Relaxed structures: P4/mmm PdHg(110) on Pm-3m HoMg(110)

5 cells of PdHg(110) on 4 of HoMg(110), with [001] along [001]; the film is strained by −0.6% and −0.7% in the plane and +1.0% along its normal. The learned potential PET-MAD placed the film on the substrate, for up to three pairs of terminations. DFT then relaxed up to 6 Å on each side of the interface, with the rest of the substrate held and the rest of the film rigid, and the same atoms of each slab alone.

The interface (30 Hg, 20 Ho, 20 Mg and 30 Pd atoms), relaxed in r2SCAN+rVV10:
100
Lattice="3.7637 0 0 0 21.2905 0 0 0 38.4" pbc="T T F"
Mg 1.88 2.651 7.075
Mg 1.88 7.974 7.075
Mg 1.88 13.297 7.075
Mg 1.88 18.619 7.075
Ho 3.763 5.312 7.231
Ho 3.763 10.634 7.231
Ho 3.763 15.957 7.231
Ho 3.763 21.28 7.231
Mg 1.882 0 9.844
Ho 3.759 2.66 9.758
Mg 1.882 5.323 9.844
Ho 3.759 7.982 9.758
Mg 1.882 10.645 9.844
Ho 3.759 13.305 9.758
Mg 1.882 15.968 9.844
Ho 3.759 18.628 9.758
Ho 0 0 12.487
Mg 1.882 2.661 12.487
Ho 0 5.323 12.487
Mg 1.882 7.984 12.487
Ho 0 10.645 12.487
Mg 1.882 13.307 12.487
Ho 0 15.968 12.487
Mg 1.882 18.629 12.487
Ho 3.763 13.293 15.038
Mg 1.882 15.971 14.993
Ho 3.763 18.649 15.037
Ho 0 2.667 15.189
Mg 1.882 5.326 15.177
Ho 0 7.986 15.189
Mg 1.882 0.002 15.447
Mg 1.882 10.65 15.45
Ho 3.763 15.973 17.506
Mg 1.881 13.301 17.612
Mg 1.881 18.645 17.609
Mg 1.882 2.674 17.91
Ho 0 5.328 17.876
Mg 1.882 7.984 17.911
Ho 0 0.069 18.373
Ho 0 10.588 18.377
Pd 3.763 14.02 19.433
Pd 3.763 17.929 19.43
Pd 1.882 5.326 20.047
Hg 1.881 15.975 19.951
Hg 0.001 3.186 20.082
Hg 0.001 7.467 20.082
Hg 1.881 12.212 20.18
Hg 1.881 19.736 20.176
Pd 1.883 1.143 20.266
Pd 1.883 9.512 20.269
Hg 0.001 5.317 22.337
Hg 0.001 13.836 22.289
Hg 0.001 18.085 22.287
Hg 0.001 0.989 22.375
Pd 1.883 3.18 22.375
Pd 1.883 7.453 22.372
Hg 0.001 9.64 22.38
Pd 1.883 15.96 22.638
Pd 1.883 11.689 22.753
Pd 1.883 20.229 22.754
Hg 0.001 3.207 24.544
Hg 0.001 7.421 24.544
Pd 1.883 1.121 24.638
Pd 1.883 5.314 24.587
Pd 1.883 9.508 24.64
Pd 1.883 13.842 24.641
Hg 0.001 15.959 24.636
Pd 1.883 18.077 24.641
Hg 0.001 11.698 24.703
Hg 0.002 20.222 24.703
Hg 0.001 1.056 26.784
Pd 1.883 3.185 26.779
Hg 0.001 5.314 26.784
Pd 1.883 7.443 26.779
Hg 0.001 9.572 26.784
Pd 1.883 11.701 26.779
Hg 0.001 13.83 26.784
Pd 1.883 15.959 26.779
Hg 0.001 18.088 26.784
Pd 1.883 20.218 26.779
Pd 1.879 1.056 28.937
Hg 3.762 3.184 28.918
Pd 1.879 5.314 28.937
Hg 3.762 7.443 28.918
Pd 1.879 9.572 28.937
Hg 3.762 11.701 28.918
Pd 1.879 13.83 28.937
Hg 3.762 15.959 28.918
Pd 1.879 18.088 28.937
Hg 3.762 20.217 28.918
Pd 1.879 3.186 30.937
Pd 1.879 7.444 30.937
Pd 1.879 11.702 30.937
Pd 1.879 15.96 30.937
Pd 1.879 20.219 30.937
Hg 3.761 1.056 31.304
Hg 3.761 5.314 31.304
Hg 3.761 9.572 31.304
Hg 3.761 13.83 31.304
Hg 3.761 18.088 31.304

The strained slab of P4/mmm PdHg(110) alone (30 Hg and 30 Pd atoms), relaxed in r2SCAN+rVV10:
60
Lattice="3.7637 0 0 0 21.2905 0 0 0 25.6" pbc="T T F"
Hg 0.002 3.182 7.249
Hg 0.002 7.44 7.249
Hg 0.002 11.698 7.249
Hg 0.002 15.957 7.249
Hg 0.002 20.215 7.249
Pd 1.884 1.054 7.592
Pd 1.884 5.312 7.592
Pd 1.884 9.57 7.592
Pd 1.884 13.828 7.592
Pd 1.884 18.086 7.592
Hg 0.003 1.053 9.586
Pd 1.885 3.182 9.581
Hg 0.003 5.311 9.586
Pd 1.885 7.441 9.581
Hg 0.003 9.57 9.586
Pd 1.885 11.699 9.581
Hg 0.003 13.828 9.586
Pd 1.885 15.957 9.581
Hg 0.003 18.086 9.586
Pd 1.885 20.215 9.581
Pd 1.886 1.054 11.715
Hg 0.004 3.183 11.713
Pd 1.886 5.312 11.715
Hg 0.004 7.441 11.713
Pd 1.886 9.57 11.715
Hg 0.004 11.699 11.713
Pd 1.886 13.828 11.715
Hg 0.004 15.957 11.713
Pd 1.886 18.086 11.715
Hg 0.004 20.215 11.713
Hg 0.006 1.054 13.877
Pd 1.888 3.183 13.872
Hg 0.006 5.312 13.877
Pd 1.888 7.442 13.872
Hg 0.006 9.57 13.877
Pd 1.888 11.7 13.872
Hg 0.006 13.829 13.877
Pd 1.888 15.958 13.872
Hg 0.006 18.087 13.877
Pd 1.888 20.216 13.872
Pd 1.884 1.054 16.03
Hg 0.003 3.183 16.011
Pd 1.884 5.312 16.03
Hg 0.003 7.441 16.011
Pd 1.884 9.57 16.03
Hg 0.003 11.699 16.011
Pd 1.884 13.829 16.03
Hg 0.003 15.957 16.011
Pd 1.884 18.087 16.03
Hg 0.003 20.215 16.011
Pd 1.884 3.184 18.029
Pd 1.884 7.443 18.029
Pd 1.884 11.701 18.029
Pd 1.884 15.959 18.029
Pd 1.884 20.217 18.029
Hg 0.002 1.054 18.396
Hg 0.002 5.312 18.396
Hg 0.002 9.57 18.396
Hg 0.002 13.828 18.396
Hg 0.002 18.086 18.396
